Relaxed structures: Pa-3 PdAs2(111) on R-3c Al2O3(0001)

1 cell of PdAs2(111) on 3 of Al2O3(0001), with [01-1] along [10-10]; the film is strained by −3.2% and −3.2% in the plane and +3.2% along its normal. The learned potential PET-MAD placed the film on the substrate, for up to three pairs of terminations. DFT then relaxed up to 6 Å on each side of the interface, with the rest of the substrate held and the rest of the film rigid, and the same atoms of each slab alone.

The strained slab of Pa-3 PdAs2(111) alone (32 As and 16 Pd atoms), relaxed in r2SCAN+rVV10:
48
Lattice="0 8.2256 0 -7.1236 -4.1128 0 0 0 26.88" pbc="T T F"
As -2.938 2.482 6.681
Pd -4.092 0.476 7.38
Pd -0.611 2.467 7.377
Pd -4.058 4.508 7.396
Pd -0.573 6.616 7.35
As -5.295 -1.624 7.734
As -2.344 -0.608 8.595
As -5.905 3.52 8.566
As -0.553 4.55 8.563
As -1.255 1.357 9.447
As -4.761 1.581 9.441
As -2.793 4.516 9.453
As -5.319 -1.618 10.157
Pd -6.492 -3.685 10.812
Pd -2.946 -1.623 10.825
Pd -6.517 0.421 10.815
Pd -2.937 2.478 10.861
As -0.568 6.602 11.417
As -1.132 3.453 12.244
As -4.687 3.571 12.235
As -3.013 0.433 12.258
As -7.118 -2.598 13.011
As -5.26 0.427 13.012
As -3.572 5.532 13.011
As -0.569 6.604 13.832
Pd -5.316 -1.623 14.409
Pd -1.754 0.434 14.411
Pd -5.317 2.49 14.409
Pd -1.756 4.547 14.409
As -2.943 2.49 14.989
As -7.077 -0.601 15.825
As -3.552 -0.609 15.829
As -5.32 4.569 15.826
As -0.476 0.466 16.546
As -5.93 1.368 16.546
As -2.422 5.637 16.547
As -2.944 2.493 17.466
Pd -0.57 6.604 17.771
Pd -4.213 0.459 18.05
Pd -0.547 2.409 18.048
Pd -4.07 4.609 18.049
As -5.319 -1.623 18.881
As -2.267 -0.582 19.275
As -5.942 3.446 19.271
As -0.617 4.614 19.269
As -0.49 0.928 20.209
As -5.524 1.159 20.211
As -2.805 5.394 20.209

The interface (48 Al, 32 As, 72 O and 16 Pd atoms), relaxed in r2SCAN+rVV10:
168
Lattice="0 8.2256 0 -7.1236 -4.1128 0 0 0 44.8" pbc="T T F"
Al -2.374 -1.37 6.528
Al -4.748 2.742 6.528
Al 0.001 2.742 6.528
O -6.32 -2.845 6.72
O -4.053 -1.332 6.72
O -6.249 0.062 6.72
O -1.5 0.062 6.72
O -3.945 1.268 6.72
O -6.427 2.781 6.72
O -1.678 2.781 6.72
O -3.874 4.175 6.72
O -1.571 5.381 6.72
Al -2.374 1.37 7.603
Al -4.749 5.483 7.603
Al 0 5.483 7.603
Al -4.749 0 7.866
Al 0 0 7.866
Al -2.374 4.112 7.866
O -5.489 -1.463 8.866
O -3.112 0.089 8.867
O -5.646 1.371 8.868
O -0.896 1.371 8.868
O -3.115 2.649 8.866
O -5.486 4.202 8.867
O -0.737 4.202 8.867
O -3.271 5.484 8.868
O -0.74 6.762 8.866
Al -4.749 2.741 9.742
Al 0 2.741 9.742
Al -2.374 6.854 9.742
Al -4.749 -2.742 10.198
Al -2.375 1.371 10.198
Al 0 5.484 10.198
O -6.396 -2.631 11.044
O -3.829 -1.371 11.044
O -6.396 -0.111 11.044
O -1.647 -0.111 11.044
O -4.022 1.482 11.044
O -6.203 2.742 11.044
O -1.454 2.742 11.044
O -4.022 4.001 11.044
O -1.647 5.595 11.044
Al -4.749 0 11.882
Al 0 0 11.882
Al -2.374 4.113 11.882
Al -2.374 -1.371 12.365
Al -4.749 2.742 12.365
Al 0 2.742 12.365
O -5.476 -1.259 13.203
O -3.295 0 13.203
O -5.476 1.26 13.203
O -0.727 1.259 13.203
O -3.102 2.853 13.203
O -5.669 4.113 13.203
O -0.92 4.113 13.203
O -3.102 5.372 13.203
O -0.727 6.966 13.203
Al -4.749 -2.742 14.041
Al -2.374 1.371 14.041
Al 0 5.484 14.041
Al -4.749 0 14.523
Al 0 0 14.523
Al -2.374 4.113 14.523
O -6.203 -2.742 15.362
O -4.022 -1.482 15.362
O -6.396 0.111 15.362
O -1.647 0.111 15.362
O -3.829 1.371 15.362
O -6.396 2.63 15.362
O -1.647 2.631 15.362
O -4.022 4.224 15.362
O -1.454 5.484 15.362
Al -2.374 -1.371 16.2
Al -4.749 2.742 16.2
Al 0 2.742 16.2
Al -4.749 -2.742 16.682
Al -2.374 1.371 16.682
Al 0 5.484 16.682
O -5.669 -1.371 17.52
O -3.102 -0.111 17.52
O -5.476 1.482 17.52
O -0.727 1.482 17.52
O -3.295 2.742 17.52
O -5.476 4.001 17.52
O -0.727 4.001 17.52
O -3.102 5.595 17.52
O -0.92 6.855 17.52
Al -4.75 0 18.363
Al 0.001 0 18.362
Al -2.374 4.113 18.362
Al -2.374 -1.37 18.831
Al -4.748 2.741 18.83
Al 0 2.741 18.831
O -6.383 -2.838 19.694
O -4.015 -1.279 19.695
O -6.224 0.002 19.693
O -1.475 0.004 19.696
O -4.008 1.275 19.697
O -6.388 2.833 19.693
O -1.64 2.833 19.695
O -3.849 4.117 19.694
O -1.635 5.389 19.694
Al -4.749 -2.742 20.69
Al -2.374 1.37 20.697
Al 0.001 5.483 20.691
Al -7.121 -4.11 20.954
Al -4.747 -0.005 20.956
Al -2.378 4.113 20.954
O -5.452 -1.413 21.841
O -3.179 0.097 21.847
O -5.622 1.299 21.841
O -0.869 1.309 21.844
O -3.072 2.704 21.845
O -5.549 4.211 21.84
O -0.812 4.22 21.839
O -3.246 5.426 21.841
O -0.688 6.819 21.838
Al -4.752 2.731 22.113
Al -0.008 2.75 22.117
Al -2.363 6.856 22.118
As -6.98 -1.414 24.744
As -4.787 2.93 24.732
As -2.469 6.714 24.75
As -6.488 -3.703 25.623
As -4.729 -0.743 25.59
As -3.042 4.471 25.627
As -0.01 5.494 25.881
Pd -4.796 1.463 26.825
Pd -1.106 3.422 26.847
Pd -1.232 7.475 26.859
Pd -4.753 -2.73 27.106
As -2.384 1.374 27.344
As -6.524 -1.624 28.338
As -4.822 3.4 28.342
As -2.91 6.475 28.341
As -5.388 0.361 29.038
As -7.106 3.398 29.05
As -1.759 4.504 29.053
As -2.381 1.382 29.804
Pd -3.565 -0.674 30.469
Pd -0.002 1.383 30.469
Pd -3.563 3.439 30.471
Pd -0.001 5.495 30.469
As -4.751 -2.731 31.049
As -5.324 2.36 31.869
As -0.054 3.446 31.869
As -1.749 6.567 31.866
As -0.632 0.311 32.653
As -4.178 0.406 32.654
As -2.32 3.432 32.655
As -4.752 -2.731 33.473
Pd -2.377 1.383 34.03
Pd -5.933 -0.666 34.054
Pd -5.948 3.438 34.055
Pd -2.372 5.488 34.055
As -0.002 5.495 34.749
As -2.503 -0.662 35.451
As -0.538 2.292 35.451
As -4.085 2.516 35.454
As -4.767 -0.667 36.324
As -6.532 4.443 36.326
As -2.952 4.477 36.326
As -0.001 5.494 37.211
Pd -4.753 -2.733 37.522
Pd -1.258 -0.641 37.544
Pd -4.684 1.417 37.543
Pd -1.183 3.358 37.541
As -2.375 1.38 38.214

The strained slab of Pa-3 PdAs2(111) alone (32 As and 16 Pd atoms), relaxed in r2SCAN+rVV10:
48
Lattice="0 8.2256 0 -7.1236 -4.1128 0 0 0 26.88" pbc="T T F"
As -6.973 -1.401 6.698
As -4.797 2.914 6.677
As -2.409 6.667 6.711
As -6.48 -3.702 7.636
As -4.708 -0.755 7.592
As -3.04 4.449 7.648
As -0.006 5.48 7.894
Pd -4.786 1.472 8.81
Pd -1.085 3.4 8.844
Pd -1.235 7.457 8.858
Pd -4.743 -2.737 9.11
As -2.376 1.362 9.342
As -6.509 -1.631 10.345
As -4.815 3.392 10.347
As -2.901 6.464 10.35
As -5.378 0.358 11.037
As -7.099 3.392 11.056
As -1.751 4.492 11.06
As -2.373 1.374 11.804
Pd -7.118 -2.737 12.473
Pd -3.557 -0.681 12.473
Pd -7.117 1.375 12.474
Pd -3.555 3.432 12.475
As -4.743 -2.738 13.053
As -5.316 2.353 13.874
As -0.046 3.439 13.874
As -1.74 6.56 13.871
As -0.624 0.304 14.658
As -4.17 0.399 14.658
As -2.312 3.425 14.659
As -4.744 -2.738 15.478
Pd -2.369 1.376 16.034
Pd -5.925 -0.673 16.058
Pd -5.94 3.431 16.06
Pd -2.364 5.481 16.06
As -7.118 1.375 16.753
As -2.494 -0.669 17.456
As -0.53 2.285 17.455
As -4.077 2.509 17.458
As -4.759 -0.674 18.328
As -6.524 4.436 18.33
As -2.944 4.47 18.33
As -7.117 1.374 19.215
Pd -1.25 -0.648 19.549
Pd -4.675 1.41 19.548
Pd -1.175 3.351 19.546
Pd -4.744 5.486 19.526
As -2.367 1.373 20.218

The interface (48 Al, 32 As, 72 O and 16 Pd atoms), relaxed in r2SCAN+rVV10:
168
Lattice="0 8.2256 0 -7.1236 -4.1128 0 0 0 44.8" pbc="T T F"
Al -2.374 -1.37 6.826
Al -4.748 2.742 6.826
Al 0.001 2.742 6.826
O -6.32 -2.845 7.019
O -4.053 -1.332 7.018
O -6.249 0.062 7.019
O -1.5 0.062 7.019
O -3.945 1.268 7.019
O -6.427 2.781 7.018
O -1.678 2.781 7.018
O -3.874 4.175 7.019
O -1.571 5.381 7.019
Al -2.374 1.37 7.901
Al -4.749 5.483 7.901
Al 0 5.483 7.901
Al -4.749 0 8.165
Al 0 0 8.165
Al -2.374 4.112 8.165
O -5.489 -1.463 9.165
O -3.112 0.089 9.165
O -5.646 1.371 9.166
O -0.896 1.371 9.166
O -3.115 2.649 9.165
O -5.486 4.202 9.165
O -0.737 4.202 9.165
O -3.271 5.484 9.166
O -0.74 6.762 9.165
Al -4.749 2.741 10.04
Al 0 2.741 10.04
Al -2.374 6.854 10.04
Al -4.749 -2.742 10.497
Al -2.375 1.371 10.497
Al 0 5.484 10.497
O -6.396 -2.631 11.343
O -3.829 -1.371 11.343
O -6.396 -0.111 11.343
O -1.647 -0.111 11.343
O -4.022 1.482 11.343
O -6.203 2.742 11.343
O -1.454 2.742 11.343
O -4.022 4.001 11.343
O -1.647 5.595 11.343
Al -4.749 0 12.181
Al 0 0 12.181
Al -2.374 4.113 12.181
Al -2.374 -1.371 12.663
Al -4.749 2.742 12.663
Al 0 2.742 12.663
O -5.476 -1.259 13.501
O -3.295 0 13.501
O -5.476 1.26 13.501
O -0.727 1.259 13.501
O -3.102 2.853 13.501
O -5.669 4.113 13.501
O -0.92 4.113 13.501
O -3.102 5.372 13.501
O -0.727 6.966 13.501
Al -4.749 -2.742 14.339
Al -2.374 1.371 14.339
Al 0 5.484 14.339
Al -4.749 0 14.822
Al 0 0 14.822
Al -2.374 4.113 14.822
O -6.203 -2.742 15.66
O -4.022 -1.482 15.66
O -6.396 0.111 15.66
O -1.647 0.111 15.66
O -3.829 1.371 15.66
O -6.396 2.63 15.66
O -1.647 2.631 15.66
O -4.022 4.224 15.66
O -1.454 5.484 15.66
Al -2.374 -1.371 16.498
Al -4.749 2.742 16.498
Al 0 2.742 16.498
Al -4.749 -2.742 16.981
Al -2.374 1.371 16.981
Al 0 5.484 16.981
O -5.669 -1.371 17.819
O -3.102 -0.111 17.819
O -5.476 1.482 17.819
O -0.727 1.482 17.819
O -3.295 2.742 17.819
O -5.476 4.001 17.819
O -0.727 4.001 17.819
O -3.102 5.595 17.819
O -0.92 6.855 17.819
Al -4.765 0.033 18.671
Al -7.087 4.11 18.67
Al -2.395 4.085 18.672
Al -2.375 6.854 19.029
Al -4.75 2.742 19.173
Al -0.001 2.742 19.159
O -6.396 -2.869 19.965
O -6.191 0.009 19.965
O -4.003 1.254 19.984
O -6.412 2.838 19.979
O -1.664 2.858 19.964
O -3.838 4.131 19.981
O -3.905 -1.307 20.097
O -1.562 -0.076 20.093
O -1.662 5.492 20.085
Al -7.078 1.363 21.038
Al -2.392 1.42 21.035
Al -4.784 5.445 21.038
Al -7.098 -4.095 21.298
Al -4.787 0.015 21.299
Al -2.373 4.078 21.296
Al -2.379 -1.37 21.613
O -5.493 -1.425 22.079
O -5.598 1.354 22.148
O -0.868 1.351 22.078
O -3.123 2.703 22.146
O -5.533 4.172 22.147
O -0.773 4.18 22.078
O -3.183 0.09 22.175
O -3.239 5.428 22.159
O -0.714 6.818 22.15
Al -0.005 2.737 22.656
Al -4.75 2.746 22.75
As -3.464 0.663 24.506
As -3.582 4.847 24.529
As -0.009 6.751 24.548
As -7.091 -1.374 25.089
Pd -4.738 2.719 25.477
Pd -4.647 -1.341 25.682
Pd -1.145 0.611 25.668
Pd -1.212 4.83 25.692
As -2.336 6.855 26.315
As -4.756 0.74 27.026
As -2.972 3.689 26.992
As -6.436 3.774 27.021
As -5.347 -2.434 27.77
As -7.041 0.666 27.779
As -1.73 1.779 27.77
As -2.33 6.854 28.716
Pd -7.073 -1.364 29.203
Pd -3.499 0.708 29.222
Pd -7.071 2.724 29.221
Pd -3.539 4.796 29.21
As -4.704 2.745 29.794
As -5.277 -0.39 30.614
As -0.007 0.696 30.614
As -1.701 3.816 30.611
As -4.131 -2.344 31.399
As -2.273 0.681 31.399
As -0.585 5.786 31.398
As -4.705 2.745 32.219
Pd -5.894 0.674 32.792
Pd -2.314 2.752 32.792
Pd -5.902 4.812 32.792
Pd -2.33 6.858 32.791
As -7.079 -1.367 33.53
As -4.092 -0.308 34.202
As -2.362 4.804 34.202
As -0.527 7.851 34.201
As -2.956 1.668 35.004
As -6.509 1.767 35.008
As -4.644 4.8 34.998
As -7.082 -1.368 36.026
Pd -4.543 -1.408 36.37
Pd -1.263 0.562 36.368
Pd -4.7 2.752 36.358
Pd -1.191 4.961 36.37
As -3.756 0.699 37.472
As -6.958 2.926 37.466
As -3.411 4.609 37.475
As -2.332 6.865 37.999

The strained slab of Pa-3 PdAs2(111) alone (32 As and 16 Pd atoms), relaxed in r2SCAN+rVV10:
48
Lattice="0 8.2256 0 -7.1236 -4.1128 0 0 0 26.88" pbc="T T F"
As -3.549 0.781 6.784
As -7.024 2.675 6.773
As -3.657 4.724 6.754
As -7.11 -1.382 7.05
Pd -4.722 -1.389 7.745
Pd -1.168 0.693 7.763
Pd -4.736 2.732 7.789
Pd -1.173 4.809 7.755
As -2.354 6.864 8.295
As -4.783 0.666 9.145
As -2.922 3.739 9.128
As -6.507 3.798 9.146
As -5.384 -2.423 9.87
As -7.082 0.637 9.879
As -1.739 1.788 9.881
As -2.357 6.853 10.727
Pd -7.1 -1.369 11.316
Pd -3.512 0.701 11.31
Pd -7.107 2.711 11.307
Pd -3.566 4.814 11.3
As -4.731 2.742 11.889
As -5.304 -0.393 12.709
As -0.034 0.693 12.709
As -1.729 3.814 12.706
As -4.158 -2.346 13.494
As -2.3 0.679 13.495
As -0.612 5.783 13.493
As -4.732 2.743 14.315
Pd -5.93 -3.416 14.887
Pd -5.921 0.672 14.887
Pd -2.341 2.749 14.887
Pd -2.357 6.855 14.886
As -7.106 -1.37 15.625
As -4.12 -0.311 16.297
As -2.389 4.801 16.297
As -0.554 7.848 16.296
As -2.983 1.665 17.099
As -6.537 1.764 17.103
As -4.672 4.797 17.094
As -7.109 -1.371 18.121
Pd -4.571 -1.411 18.465
Pd -1.29 0.559 18.463
Pd -4.727 2.749 18.453
Pd -1.218 4.959 18.465
As -3.783 0.696 19.567
As -6.986 2.923 19.561
As -3.438 4.607 19.57
As -2.359 6.863 20.094
